Relaxed structures from a DFT study of the etch step (*O)3SiF + H2O(g) → (*O)2SiF(OH) + *OH (H2O breaking the Si-O back bond) on amorphous SiO2 with 4.1 OH per nm²

They can include metastable forms and reference structures, such as a clean host or a free molecule. Learned potentials proposed many of the starting structures, and made any amorphous part.

A slab (FH13O60Si29), relaxed in r2SCAN+rVV10 with the first 34 atoms held:
103
Lattice="12.0481 0 0 -0.1842 12.0409 0 0 0 25" pbc="T T F"
H 6.495 8.504 6
H 1.397 2.37 6.221
H 5.891 4.253 6.189
H 11.44 11.547 6.235
O 0.269 11.591 6.618
O 0.771 2.226 6.933
O 8.161 3.645 7.092
H 10.633 4.226 7.212
Si 6.606 3.958 7.436
Si 6.571 8.685 7.449
Si 0.771 0.764 7.654
O 7.192 10.182 7.744
H 2.94 4.14 7.884
Si 9.444 3.98 8.027
O 5.941 2.668 8.148
O 7.549 7.546 8.092
O 5.076 8.57 8.086
O 2.237 0.405 8.21
O 6.488 5.182 8.481
O 9.145 0.083 8.704
O 11.695 0.874 8.784
O 9.067 5.368 8.81
O 3.884 10.753 8.875
O 9.703 2.679 8.951
Si 7.654 6.183 8.968
Si 7.948 10.878 9.001
Si 3.326 0.06 9.347
Si 10.2 1.178 9.301
Si 4.285 9.267 9.312
O 8.806 9.659 9.647
O 2.968 8.441 9.835
O 6.863 11.426 10.101
O 5.329 9.28 10.562
O 2.308 11.819 10.685
Si 3.017 4.304 9.333
O 3.015 5.897 9.477
O 4.475 1.163 9.661
Si 5.362 2.515 9.66
O 4.388 3.748 9.991
O 1.809 3.601 10.154
O 7.321 6.454 10.525
Si 2.844 7.028 10.591
O 6.561 2.626 10.769
O 10.333 1.079 10.9
Si 9.196 9.48 11.217
O 1.405 6.791 11.303
O 11.746 3.253 11.547
O 10.668 10.037 11.482
O 4.131 7.042 11.592
Si 1.318 3.322 11.677
O 9.013 7.971 11.737
Si 7.092 11.486 11.706
O 9.07 3.162 11.85
Si 10.494 2.319 11.925
Si 4.969 8.406 11.925
O 7.963 0.856 12.045
Si 7.608 2.423 11.982
Si 7.669 7.088 11.965
Si 2.01 0.298 12.137
O 8.152 10.346 12.108
O 1.986 1.932 12.213
O 0.312 11.849 12.338
O 6.413 7.972 12.514
O 1.698 4.583 12.648
O 5.849 11.35 12.726
Si 1.165 6.128 12.778
Si 11.433 10.617 12.784
O 3.998 9.274 12.873
O 7.984 5.96 13.061
O 0.291 9.38 13.276
O 2.748 11.625 13.259
O 10.755 1.805 13.416
O 11.709 6.127 13.391
O 7.062 2.779 13.469
H 9.331 3.889 13.643
O 1.937 7.198 13.742
O 10.362 11.233 13.858
Si 3.366 10.294 13.968
Si 1.144 8.504 14.35
H 7.872 10.171 14.254
Si 5.946 11.309 14.384
Si 10.32 0.68 14.506
O 9.245 4.24 14.541
Si 8.552 5.73 14.564
O 8.774 1.086 14.831
Si 7.371 1.874 14.801
O 6.211 0.783 14.944
O 9.711 6.79 14.949
O 2.277 9.519 14.885
O 7.173 10.395 14.876
O 4.554 10.742 14.948
Si 11.313 6.52 14.962
O 0.048 7.899 15.367
O 7.428 5.832 15.709
O 11.217 0.751 15.829
H 6.763 5.142 15.763
F 7.267 2.85 16.039
O 11.831 5.422 16.001
H 9.763 3.437 16.056
H 11.349 4.628 16.289
H 11.075 1.548 16.369
O 10.365 3.227 16.797
H 9.843 3.33 17.598

A slab (FH13O60Si29), relaxed in r2SCAN+rVV10 with the first 34 atoms held:
103
Lattice="12.0481 0 0 -0.1842 12.0409 0 0 0 25" pbc="T T F"
H 6.495 8.504 6
H 1.397 2.37 6.221
H 5.891 4.253 6.189
H 11.44 11.547 6.235
O 0.269 11.591 6.618
O 0.771 2.226 6.933
O 8.161 3.645 7.092
H 10.633 4.226 7.212
Si 6.606 3.958 7.436
Si 6.571 8.685 7.449
Si 0.771 0.764 7.654
O 7.192 10.182 7.744
H 2.94 4.14 7.884
Si 9.444 3.98 8.027
O 5.941 2.668 8.148
O 7.549 7.546 8.092
O 5.076 8.57 8.086
O 2.237 0.405 8.21
O 6.488 5.182 8.481
O 9.145 0.083 8.704
O 11.695 0.874 8.784
O 9.067 5.368 8.81
O 3.884 10.753 8.875
O 9.703 2.679 8.951
Si 7.654 6.183 8.968
Si 7.948 10.878 9.001
Si 3.326 0.06 9.347
Si 10.2 1.178 9.301
Si 4.285 9.267 9.312
O 8.806 9.659 9.647
O 2.968 8.441 9.835
O 6.863 11.426 10.101
O 5.329 9.28 10.562
O 2.308 11.819 10.685
Si 3.018 4.301 9.333
O 3.013 5.895 9.477
O 4.474 1.164 9.662
Si 5.364 2.515 9.662
O 4.389 3.748 9.99
O 1.811 3.597 10.155
O 7.315 6.456 10.521
Si 2.848 7.028 10.588
O 6.559 2.63 10.773
O 10.335 1.073 10.899
Si 9.19 9.478 11.219
O 1.406 6.795 11.3
O 11.743 3.251 11.54
O 10.665 10.025 11.494
O 4.13 7.042 11.594
Si 1.312 3.313 11.673
O 9.008 7.967 11.737
Si 7.091 11.489 11.707
O 9.073 3.162 11.833
Si 10.491 2.315 11.923
Si 4.971 8.407 11.926
O 7.96 0.861 12.045
Si 7.611 2.429 11.983
Si 7.663 7.083 11.966
Si 2.007 0.29 12.138
O 8.153 10.35 12.108
O 1.977 1.925 12.215
O 0.315 11.828 12.34
O 6.411 7.973 12.515
O 1.692 4.577 12.646
O 5.848 11.354 12.729
Si 1.166 6.122 12.765
Si 11.421 10.612 12.798
O 3.997 9.27 12.877
O 7.967 5.948 13.053
O 0.264 9.363 13.306
O 2.744 11.618 13.262
O 10.759 1.801 13.409
O 11.699 6.122 13.367
O 7.079 2.791 13.474
H 9.379 3.902 13.654
O 1.927 7.182 13.749
O 10.362 11.238 13.871
Si 3.37 10.293 13.971
H 7.918 10.248 14.317
Si 1.145 8.496 14.356
Si 5.947 11.32 14.388
Si 10.332 0.694 14.522
O 9.285 4.255 14.548
Si 8.546 5.709 14.553
O 8.775 1.072 14.83
Si 7.389 1.881 14.801
O 6.216 0.798 14.937
Si 11.269 6.539 14.905
O 9.684 6.827 14.894
O 2.281 9.506 14.887
O 7.157 10.388 14.888
O 4.554 10.751 14.95
O 0.062 7.859 15.387
O 7.422 5.81 15.698
O 11.223 0.775 15.84
H 6.915 5.019 15.894
O 11.662 5.329 15.929
F 7.287 2.849 16.049
H 11.042 1.567 16.404
H 10.751 3.762 16.535
H 0.181 5.574 16.665
H 9.521 3.036 17.076
O 10.482 3.017 17.099

A slab (FH13O60Si29), relaxed in r2SCAN+rVV10 with the first 34 atoms held:
103
Lattice="12.0481 0 0 -0.1842 12.0409 0 0 0 25" pbc="T T F"
H 6.495 8.504 6
H 1.397 2.37 6.221
H 5.891 4.253 6.189
H 11.44 11.547 6.235
O 0.269 11.591 6.618
O 0.771 2.226 6.933
O 8.161 3.645 7.092
H 10.633 4.226 7.212
Si 6.606 3.958 7.436
Si 6.571 8.685 7.449
Si 0.771 0.764 7.654
O 7.192 10.182 7.744
H 2.94 4.14 7.884
Si 9.444 3.98 8.027
O 5.941 2.668 8.148
O 7.549 7.546 8.092
O 5.076 8.57 8.086
O 2.237 0.405 8.21
O 6.488 5.182 8.481
O 9.145 0.083 8.704
O 11.695 0.874 8.784
O 9.067 5.368 8.81
O 3.884 10.753 8.875
O 9.703 2.679 8.951
Si 7.654 6.183 8.968
Si 7.948 10.878 9.001
Si 3.326 0.06 9.347
Si 10.2 1.178 9.301
Si 4.285 9.267 9.312
O 8.806 9.659 9.647
O 2.968 8.441 9.835
O 6.863 11.426 10.101
O 5.329 9.28 10.562
O 2.308 11.819 10.685
Si 3.01 4.3 9.331
O 3.009 5.895 9.471
O 4.47 1.163 9.659
Si 5.358 2.515 9.661
O 4.38 3.746 9.988
O 1.8 3.598 10.151
O 7.317 6.459 10.52
Si 2.848 7.025 10.584
O 6.539 2.612 10.778
O 10.346 1.105 10.902
Si 9.183 9.477 11.218
O 1.411 6.795 11.301
O 10.655 10.041 11.483
O 11.733 3.286 11.561
O 4.136 7.036 11.585
Si 1.303 3.327 11.673
O 9.009 7.97 11.743
Si 7.092 11.499 11.705
O 9.036 3.175 11.78
Si 10.455 2.373 11.919
Si 4.981 8.395 11.921
Si 7.6 2.437 11.986
Si 7.68 7.061 11.969
Si 2.008 0.301 12.13
O 7.965 0.862 12.053
O 8.147 10.351 12.112
O 1.967 1.932 12.214
O 0.315 11.841 12.347
O 6.418 7.949 12.523
O 1.711 4.581 12.644
O 5.843 11.351 12.722
Si 1.177 6.123 12.77
Si 11.434 10.609 12.775
O 4.005 9.261 12.874
O 8.016 5.919 13.036
O 0.285 9.369 13.272
O 2.743 11.624 13.259
O 10.746 1.806 13.396
O 11.721 6.13 13.376
O 7.032 2.767 13.468
O 1.949 7.192 13.74
O 10.389 11.231 13.886
Si 3.366 10.288 13.955
H 7.828 10.138 14.205
Si 1.143 8.489 14.338
Si 5.939 11.311 14.377
Si 10.273 0.696 14.456
Si 8.517 5.708 14.568
O 9.124 4.213 14.656
O 8.757 1.075 14.84
Si 7.357 1.897 14.807
O 6.217 0.771 14.949
Si 11.297 6.512 14.934
O 9.702 6.782 14.913
O 2.266 9.521 14.876
O 7.153 10.36 14.856
O 4.546 10.739 14.944
O 0.046 7.885 15.358
H 9.448 3.896 15.522
O 7.3 5.896 15.617
H 6.942 6.776 15.753
O 11.094 0.877 15.863
H 11.911 0.391 15.99
O 11.805 5.406 15.978
F 7.26 2.8 16.088
H 11.286 4.661 16.315
H 10.644 2.38 16.709
O 10.309 3.275 16.912
H 9.729 3.196 17.673

A slab (FH13O60Si29), relaxed in r2SCAN+rVV10 with the first 34 atoms held:
103
Lattice="12.0481 0 0 -0.1842 12.0409 0 0 0 25" pbc="T T F"
H 6.495 8.504 6
H 1.397 2.37 6.221
H 5.891 4.253 6.189
H 11.44 11.547 6.235
O 0.269 11.591 6.618
O 0.771 2.226 6.933
O 8.161 3.645 7.092
H 10.633 4.226 7.212
Si 6.606 3.958 7.436
Si 6.571 8.685 7.449
Si 0.771 0.764 7.654
O 7.192 10.182 7.744
H 2.94 4.14 7.884
Si 9.444 3.98 8.027
O 5.941 2.668 8.148
O 7.549 7.546 8.092
O 5.076 8.57 8.086
O 2.237 0.405 8.21
O 6.488 5.182 8.481
O 9.145 0.083 8.704
O 11.695 0.874 8.784
O 9.067 5.368 8.81
O 3.884 10.753 8.875
O 9.703 2.679 8.951
Si 7.654 6.183 8.968
Si 7.948 10.878 9.001
Si 3.326 0.06 9.347
Si 10.2 1.178 9.301
Si 4.285 9.267 9.312
O 8.806 9.659 9.647
O 2.968 8.441 9.835
O 6.863 11.426 10.101
O 5.329 9.28 10.562
O 2.308 11.819 10.685
Si 3.008 4.297 9.331
O 3.004 5.893 9.471
O 4.469 1.164 9.658
Si 5.358 2.516 9.66
O 4.377 3.746 9.987
O 1.797 3.6 10.155
O 7.319 6.458 10.521
Si 2.852 7.025 10.58
O 6.537 2.621 10.776
O 10.347 1.102 10.902
Si 9.188 9.482 11.218
O 1.41 6.803 11.298
O 10.664 10.035 11.489
O 11.727 3.285 11.559
O 4.135 7.033 11.584
Si 1.294 3.316 11.672
O 9.014 7.972 11.742
Si 7.093 11.497 11.706
O 9.035 3.174 11.774
Si 10.45 2.365 11.926
Si 4.982 8.394 11.92
O 7.957 0.865 12.045
Si 7.599 2.439 11.983
Si 7.683 7.067 11.966
Si 2.01 0.294 12.136
O 8.153 10.353 12.108
O 1.964 1.928 12.214
O 0.325 11.821 12.357
O 6.416 7.942 12.523
O 1.7 4.578 12.647
O 5.85 11.341 12.728
Si 1.176 6.121 12.755
Si 11.417 10.614 12.795
O 4.002 9.253 12.874
O 8.025 5.927 13.038
O 0.249 9.352 13.301
O 2.761 11.62 13.254
O 10.745 1.808 13.399
O 11.714 6.125 13.368
O 7.031 2.77 13.465
O 1.935 7.177 13.751
O 10.361 11.236 13.877
Si 3.377 10.289 13.956
Si 1.146 8.497 14.341
H 7.943 10.294 14.343
Si 5.948 11.308 14.384
Si 10.302 0.704 14.491
O 9.144 4.196 14.625
Si 8.514 5.677 14.562
O 8.749 1.054 14.812
Si 7.364 1.886 14.797
O 6.209 0.775 14.942
Si 11.288 6.53 14.903
O 9.703 6.751 14.942
O 2.278 9.51 14.873
O 7.145 10.344 14.88
O 4.56 10.72 14.949
O 0.074 7.854 15.385
H 9.45 3.84 15.483
O 7.304 5.858 15.62
H 6.915 6.73 15.719
O 11.19 0.786 15.829
O 11.716 5.347 15.97
F 7.275 2.799 16.075
H 0.549 5.46 16.339
H 11.009 1.564 16.38
H 10.87 4.016 16.807
O 10.286 3.239 16.9
H 9.716 3.391 17.659

A slab (FH11O59Si29), relaxed in r2SCAN+rVV10 with the first 34 atoms held:
100
Lattice="12.0481 0 0 -0.1842 12.0409 0 0 0 25" pbc="T T F"
H 6.495 8.504 6
H 1.397 2.37 6.221
H 5.891 4.253 6.189
H 11.44 11.547 6.235
O 0.269 11.591 6.618
O 0.771 2.226 6.933
O 8.161 3.645 7.092
H 10.633 4.226 7.212
Si 6.606 3.958 7.436
Si 6.571 8.685 7.449
Si 0.771 0.764 7.654
O 7.192 10.182 7.744
H 2.94 4.14 7.884
Si 9.444 3.98 8.027
O 5.941 2.668 8.148
O 7.549 7.546 8.092
O 5.076 8.57 8.086
O 2.237 0.405 8.21
O 6.488 5.182 8.481
O 9.145 0.083 8.704
O 11.695 0.874 8.784
O 9.067 5.368 8.81
O 3.884 10.753 8.875
O 9.703 2.679 8.951
Si 7.654 6.183 8.968
Si 7.948 10.878 9.001
Si 3.326 0.06 9.347
Si 10.2 1.178 9.301
Si 4.285 9.267 9.312
O 8.806 9.659 9.647
O 2.968 8.441 9.835
O 6.863 11.426 10.101
O 5.329 9.28 10.562
O 2.308 11.819 10.685
Si 3.025 4.302 9.332
O 3.041 5.897 9.464
O 4.476 1.16 9.66
Si 5.365 2.51 9.661
O 4.391 3.742 9.994
O 1.813 3.609 10.156
O 7.306 6.456 10.519
Si 2.856 7.023 10.579
O 6.562 2.613 10.77
O 10.331 1.074 10.901
Si 9.182 9.47 11.221
O 1.409 6.782 11.269
O 11.74 3.249 11.533
O 10.652 10.028 11.504
O 4.133 7.041 11.591
Si 1.31 3.321 11.672
O 9.002 7.959 11.736
Si 7.086 11.487 11.709
O 9.067 3.161 11.832
Si 10.486 2.322 11.917
Si 4.969 8.406 11.927
Si 7.609 2.422 11.985
Si 7.657 7.075 11.965
Si 1.999 0.291 12.135
O 7.964 0.853 12.063
O 8.131 10.332 12.107
O 1.971 1.928 12.211
O 0.302 11.837 12.336
O 6.411 7.975 12.519
O 1.671 4.585 12.648
Si 1.149 6.136 12.743
O 5.834 11.359 12.721
Si 11.408 10.623 12.803
O 3.997 9.271 12.877
O 7.952 5.93 13.044
O 11.676 6.171 13.311
O 0.242 9.385 13.339
O 2.728 11.613 13.261
O 10.746 1.823 13.417
O 7.073 2.797 13.469
H 9.364 3.901 13.668
O 1.919 7.199 13.714
O 10.337 11.267 13.861
Si 3.358 10.288 13.97
H 7.747 10.033 14.212
Si 1.131 8.488 14.362
Si 5.935 11.335 14.379
Si 10.292 0.71 14.508
Si 8.533 5.722 14.549
O 9.291 4.265 14.561
Si 7.36 1.913 14.817
O 6.209 0.806 14.94
O 8.773 1.141 14.885
Si 11.251 6.53 14.878
O 9.663 6.854 14.853
O 2.274 9.498 14.887
O 7.192 10.46 14.87
O 4.544 10.76 14.942
O 0.059 7.827 15.383
H 11.097 4.522 15.693
O 7.4 5.809 15.682
O 11.231 0.745 15.817
O 11.635 5.304 15.859
F 7.204 2.895 16.042
H 6.986 4.987 15.957
H 11.078 1.403 16.497

A slab (FH13O60Si29), relaxed in r2SCAN+rVV10 with the first 34 atoms held:
103
Lattice="12.0481 0 0 -0.1842 12.0409 0 0 0 25" pbc="T T F"
H 6.495 8.504 6
H 1.397 2.37 6.221
H 5.891 4.253 6.189
H 11.44 11.547 6.235
O 0.269 11.591 6.618
O 0.771 2.226 6.933
O 8.161 3.645 7.092
H 10.633 4.226 7.212
Si 6.606 3.958 7.436
Si 6.571 8.685 7.449
Si 0.771 0.764 7.654
O 7.192 10.182 7.744
H 2.94 4.14 7.884
Si 9.444 3.98 8.027
O 5.941 2.668 8.148
O 7.549 7.546 8.092
O 5.076 8.57 8.086
O 2.237 0.405 8.21
O 6.488 5.182 8.481
O 9.145 0.083 8.704
O 11.695 0.874 8.784
O 9.067 5.368 8.81
O 3.884 10.753 8.875
O 9.703 2.679 8.951
Si 7.654 6.183 8.968
Si 7.948 10.878 9.001
Si 3.326 0.06 9.347
Si 10.2 1.178 9.301
Si 4.285 9.267 9.312
O 8.806 9.659 9.647
O 2.968 8.441 9.835
O 6.863 11.426 10.101
O 5.329 9.28 10.562
O 2.308 11.819 10.685
Si 2.956 4.27 9.35
O 2.981 5.868 9.488
Si 5.347 2.515 9.644
O 4.48 1.15 9.659
O 4.327 3.707 10.001
O 1.727 3.581 10.182
O 7.357 6.426 10.546
Si 2.868 7.02 10.585
O 6.595 2.651 10.667
O 10.269 1.048 10.904
Si 9.257 9.503 11.2
O 1.451 6.786 11.338
O 10.799 9.892 11.411
O 4.168 7.034 11.567
Si 1.277 3.252 11.718
O 9.014 8.009 11.737
Si 7.14 11.513 11.712
O 11.712 3.094 11.757
O 9.032 3.142 11.903
Si 4.983 8.41 11.915
Si 10.38 2.212 12.031
Si 7.531 2.508 11.973
Si 7.684 7.115 11.969
Si 2.041 0.267 12.149
O 8.337 10.503 12.07
O 7.81 0.934 12.161
O 2.013 1.893 12.242
O 0.357 11.761 12.315
O 6.436 8.029 12.481
O 1.686 4.523 12.667
Si 11.624 10.405 12.696
O 5.915 11.22 12.733
Si 1.222 6.081 12.782
O 4.001 9.241 12.885
O 0.573 9.202 13.101
O 7.974 6.112 13.199
O 6.741 3.054 13.274
O 2.784 11.605 13.277
O 11.75 6.146 13.359
O 10.464 1.516 13.477
O 2.058 7.045 13.808
O 10.654 10.87 13.914
Si 3.429 10.286 13.978
Si 1.301 8.407 14.324
Si 6.005 11.388 14.372
Si 10.71 0.33 14.547
O 6.259 0.905 14.777
Si 6.645 2.458 14.775
Si 8.205 6.561 14.756
Si 11.286 6.573 14.88
O 9.75 7.008 14.895
O 2.364 9.473 14.913
O 4.625 10.773 14.935
O 7.235 10.548 14.993
H 7.31 8.653 15.129
H 8.041 11.062 15.227
O 0.031 0.756 15.313
O 7.221 7.701 15.304
O 0.151 7.866 15.331
O 9.42 0.228 15.535
F 5.518 3.275 15.513
O 8.043 2.569 15.596
H 8.981 1.085 15.723
H 8.338 3.492 15.715
O 7.912 5.241 15.684
H 0.204 4.832 15.941
O 11.435 5.33 15.906
H 0.337 0.2 16.033
H 7.219 5.375 16.337

A slab (FH13O60Si29), relaxed in r2SCAN+rVV10 with the first 34 atoms held:
103
Lattice="12.0481 0 0 -0.1842 12.0409 0 0 0 25" pbc="T T F"
H 6.495 8.504 6
H 1.397 2.37 6.221
H 5.891 4.253 6.189
H 11.44 11.547 6.235
O 0.269 11.591 6.618
O 0.771 2.226 6.933
O 8.161 3.645 7.092
H 10.633 4.226 7.212
Si 6.606 3.958 7.436
Si 6.571 8.685 7.449
Si 0.771 0.764 7.654
O 7.192 10.182 7.744
H 2.94 4.14 7.884
Si 9.444 3.98 8.027
O 5.941 2.668 8.148
O 7.549 7.546 8.092
O 5.076 8.57 8.086
O 2.237 0.405 8.21
O 6.488 5.182 8.481
O 9.145 0.083 8.704
O 11.695 0.874 8.784
O 9.067 5.368 8.81
O 3.884 10.753 8.875
O 9.703 2.679 8.951
Si 7.654 6.183 8.968
Si 7.948 10.878 9.001
Si 3.326 0.06 9.347
Si 10.2 1.178 9.301
Si 4.285 9.267 9.312
O 8.806 9.659 9.647
O 2.968 8.441 9.835
O 6.863 11.426 10.101
O 5.329 9.28 10.562
O 2.308 11.819 10.685
Si 2.955 4.273 9.35
O 2.979 5.871 9.489
Si 5.345 2.515 9.643
O 4.479 1.15 9.658
O 4.324 3.706 10.001
O 1.723 3.592 10.185
O 7.349 6.422 10.546
Si 2.869 7.022 10.587
O 6.597 2.647 10.659
O 10.272 1.057 10.905
Si 9.257 9.497 11.201
O 1.456 6.79 11.35
O 10.798 9.888 11.425
O 4.169 7.035 11.569
Si 1.271 3.263 11.719
O 9.005 8.002 11.728
Si 7.144 11.509 11.71
O 11.704 3.115 11.757
O 9.018 3.147 11.904
Si 4.983 8.412 11.915
Si 10.373 2.228 12.027
Si 7.52 2.503 11.974
Si 7.676 7.108 11.971
Si 2.042 0.274 12.147
O 8.344 10.503 12.069
O 7.809 0.931 12.158
O 2.004 1.901 12.236
O 0.362 11.762 12.323
O 6.432 8.026 12.489
O 1.688 4.529 12.676
Si 11.618 10.415 12.709
O 5.924 11.195 12.729
Si 1.245 6.091 12.799
O 3.991 9.248 12.873
O 0.567 9.209 13.117
O 7.971 6.101 13.201
O 6.706 3.038 13.261
O 2.799 11.626 13.273
O 11.78 6.155 13.401
O 10.465 1.541 13.477
O 2.084 7.068 13.81
O 10.649 10.894 13.923
Si 3.442 10.304 13.968
Si 1.335 8.433 14.325
Si 6.025 11.354 14.369
Si 10.686 0.356 14.552
Si 8.299 6.571 14.734
O 9.768 7.283 14.738
O 6.28 0.866 14.764
Si 6.558 2.44 14.761
Si 11.257 6.712 14.851
O 2.38 9.505 14.913
O 4.639 10.757 14.934
O 7.238 10.492 14.991
H 7.227 8.514 15.186
H 8.041 11.003 15.228
O -0.01 0.786 15.346
F 5.337 3.189 15.41
O 7.205 7.559 15.358
O 0.203 7.903 15.361
O 9.374 0.262 15.511
O 7.905 2.64 15.634
H 8.922 1.11 15.701
H 8.169 3.587 15.689
O 8.431 5.229 15.667
O 11.18 5.502 15.948
H 0.308 0.211 16.045
H 11.907 4.883 16.039
H 9.305 5.195 16.093

A slab (FH13O60Si29), relaxed in r2SCAN+rVV10 with the first 34 atoms held:
103
Lattice="12.0481 0 0 -0.1842 12.0409 0 0 0 25" pbc="T T F"
H 6.495 8.504 6
H 1.397 2.37 6.221
H 5.891 4.253 6.189
H 11.44 11.547 6.235
O 0.269 11.591 6.618
O 0.771 2.226 6.933
O 8.161 3.645 7.092
H 10.633 4.226 7.212
Si 6.606 3.958 7.436
Si 6.571 8.685 7.449
Si 0.771 0.764 7.654
O 7.192 10.182 7.744
H 2.94 4.14 7.884
Si 9.444 3.98 8.027
O 5.941 2.668 8.148
O 7.549 7.546 8.092
O 5.076 8.57 8.086
O 2.237 0.405 8.21
O 6.488 5.182 8.481
O 9.145 0.083 8.704
O 11.695 0.874 8.784
O 9.067 5.368 8.81
O 3.884 10.753 8.875
O 9.703 2.679 8.951
Si 7.654 6.183 8.968
Si 7.948 10.878 9.001
Si 3.326 0.06 9.347
Si 10.2 1.178 9.301
Si 4.285 9.267 9.312
O 8.806 9.659 9.647
O 2.968 8.441 9.835
O 6.863 11.426 10.101
O 5.329 9.28 10.562
O 2.308 11.819 10.685
Si 2.954 4.27 9.35
O 2.978 5.868 9.491
Si 5.346 2.515 9.644
O 4.481 1.149 9.659
O 4.326 3.707 10.001
O 1.726 3.575 10.179
O 7.359 6.427 10.547
Si 2.866 7.021 10.587
O 6.597 2.653 10.664
O 10.268 1.048 10.904
Si 9.258 9.505 11.2
O 1.451 6.791 11.343
O 10.8 9.893 11.407
O 4.168 7.035 11.568
Si 1.279 3.252 11.717
O 9.014 8.012 11.739
Si 7.14 11.514 11.711
O 11.714 3.092 11.756
O 9.034 3.143 11.903
Si 4.982 8.411 11.915
Si 10.383 2.212 12.032
Si 7.533 2.509 11.969
Si 7.684 7.118 11.969
Si 2.041 0.269 12.148
O 8.336 10.504 12.07
O 7.81 0.936 12.161
O 2.018 1.894 12.239
O 0.356 11.765 12.312
O 6.435 8.029 12.482
O 1.693 4.526 12.657
Si 11.624 10.408 12.692
O 5.915 11.223 12.732
Si 1.223 6.078 12.786
O 4.002 9.242 12.887
O 0.578 9.208 13.098
O 7.977 6.117 13.202
O 6.743 3.057 13.27
O 11.743 6.15 13.343
O 2.784 11.605 13.276
O 10.461 1.514 13.476
O 2.052 7.05 13.81
O 10.651 10.869 13.909
Si 3.428 10.288 13.978
Si 1.3 8.413 14.322
Si 6.004 11.393 14.371
Si 10.716 0.329 14.545
O 6.255 0.909 14.779
Si 6.651 2.459 14.769
Si 8.211 6.564 14.758
Si 11.304 6.572 14.864
O 9.76 6.992 14.912
O 2.364 9.477 14.915
O 4.625 10.775 14.935
O 7.236 10.554 14.992
H 7.307 8.658 15.114
H 8.043 11.066 15.224
O 0.043 0.747 15.303
O 7.231 7.707 15.304
O 0.137 7.884 15.326
O 9.429 0.228 15.541
F 5.542 3.295 15.516
O 8.053 2.57 15.585
H 8.99 1.086 15.721
H 8.348 3.495 15.694
O 7.928 5.252 15.704
O 11.619 5.278 15.786
H 0.353 0.193 16.021
H 7.119 5.315 16.22
H 11.518 5.339 16.736

A slab (FH13O60Si29), relaxed in r2SCAN+rVV10 with the first 34 atoms held:
103
Lattice="12.0481 0 0 -0.1842 12.0409 0 0 0 25" pbc="T T F"
H 6.495 8.504 6
H 1.397 2.37 6.221
H 5.891 4.253 6.189
H 11.44 11.547 6.236
O 0.269 11.59 6.618
O 0.771 2.226 6.933
O 8.161 3.645 7.092
H 10.634 4.226 7.212
Si 6.606 3.958 7.436
Si 6.571 8.685 7.449
Si 0.771 0.764 7.654
O 7.192 10.182 7.744
H 2.94 4.14 7.884
Si 9.444 3.98 8.027
O 5.941 2.668 8.148
O 7.549 7.546 8.092
O 5.076 8.57 8.086
O 2.237 0.405 8.21
O 6.488 5.182 8.481
O 9.145 0.083 8.704
O 11.695 0.874 8.784
O 9.067 5.368 8.81
O 3.884 10.753 8.875
O 9.703 2.679 8.951
Si 7.654 6.183 8.968
Si 7.948 10.878 9
Si 3.326 0.06 9.346
Si 10.2 1.178 9.301
Si 4.285 9.267 9.312
O 8.806 9.659 9.647
O 2.968 8.441 9.835
O 6.863 11.426 10.101
O 5.329 9.28 10.562
O 2.308 11.819 10.685
Si 2.956 4.269 9.349
O 2.976 5.868 9.485
Si 5.347 2.515 9.645
O 4.48 1.15 9.659
O 4.327 3.708 10.001
O 1.728 3.579 10.182
O 7.358 6.424 10.547
Si 2.862 7.019 10.582
O 6.597 2.647 10.664
O 10.27 1.049 10.904
Si 9.256 9.498 11.201
O 1.446 6.79 11.337
O 10.793 9.898 11.425
O 4.162 7.03 11.565
Si 1.278 3.254 11.718
O 9.01 8.005 11.736
Si 7.143 11.512 11.71
O 11.713 3.097 11.756
O 9.029 3.141 11.902
Si 4.981 8.404 11.908
Si 10.38 2.215 12.031
Si 7.528 2.506 11.975
Si 7.684 7.107 11.974
Si 2.043 0.269 12.149
O 8.328 10.491 12.072
O 7.81 0.931 12.162
O 2.015 1.895 12.241
O 0.362 11.762 12.327
O 6.427 8.015 12.482
O 1.69 4.527 12.664
Si 11.611 10.418 12.714
O 5.918 11.208 12.732
Si 1.226 6.085 12.783
O 4.007 9.235 12.888
O 0.556 9.211 13.127
O 7.969 6.107 13.207
O 6.729 3.047 13.268
O 2.797 11.606 13.272
O 11.76 6.151 13.368
O 10.465 1.522 13.476
O 2.068 7.056 13.799
O 10.637 10.9 13.921
Si 3.431 10.286 13.974
Si 1.304 8.41 14.331
Si 6.004 11.396 14.365
Si 10.699 0.357 14.572
O 6.269 0.9 14.772
Si 6.638 2.465 14.778
Si 8.244 6.538 14.766
O 9.762 7.085 14.847
Si 11.281 6.594 14.881
O 2.375 9.472 14.914
O 4.636 10.757 14.936
H 7.388 9.688 14.995
O 7.297 10.663 15.013
O 7.35 7.849 15.206
O 0.016 0.789 15.34
O 0.174 7.858 15.352
F 5.483 3.256 15.488
H 8.595 11.681 15.482
O 9.446 0.352 15.608
O 8.015 2.697 15.593
H 6.487 7.635 15.571
H 8.592 1.91 15.708
H 8.204 4.459 15.763
O 7.874 5.374 15.791
O 11.359 5.348 15.907
H 0.115 4.832 15.987
H 0.216 0.351 16.169
